Relaxed structures from a DFT study of gaseous AuCl2; name: gold dichloride

They can include metastable forms and fragments. An ion may have rearranged or come apart. Learned potentials proposed many of the starting structures.

The neutral form of AuCl2 (1 Au and 2 Cl atoms, doublet), relaxed in ωB97X-D3(BJ):
3
pbc="F F F"
Au 0 0 0
Cl -1.845 0.463 1.1
Cl 1.845 -0.463 -1.1

The cation of AuCl2 (1 Au and 2 Cl atoms, charge +1, triplet), relaxed in ωB97X-D3(BJ):
3
pbc="F F F"
Au 0 0 0
Cl -1.847 0.446 1.115
Cl 1.846 -0.447 -1.115

The anion of AuCl2 (1 Au and 2 Cl atoms, charge -1, singlet), relaxed in ωB97X-D3(BJ):
3
pbc="F F F"
Au 0 0 0
Cl -1.922 0.465 1.166
Cl 1.922 -0.465 -1.166
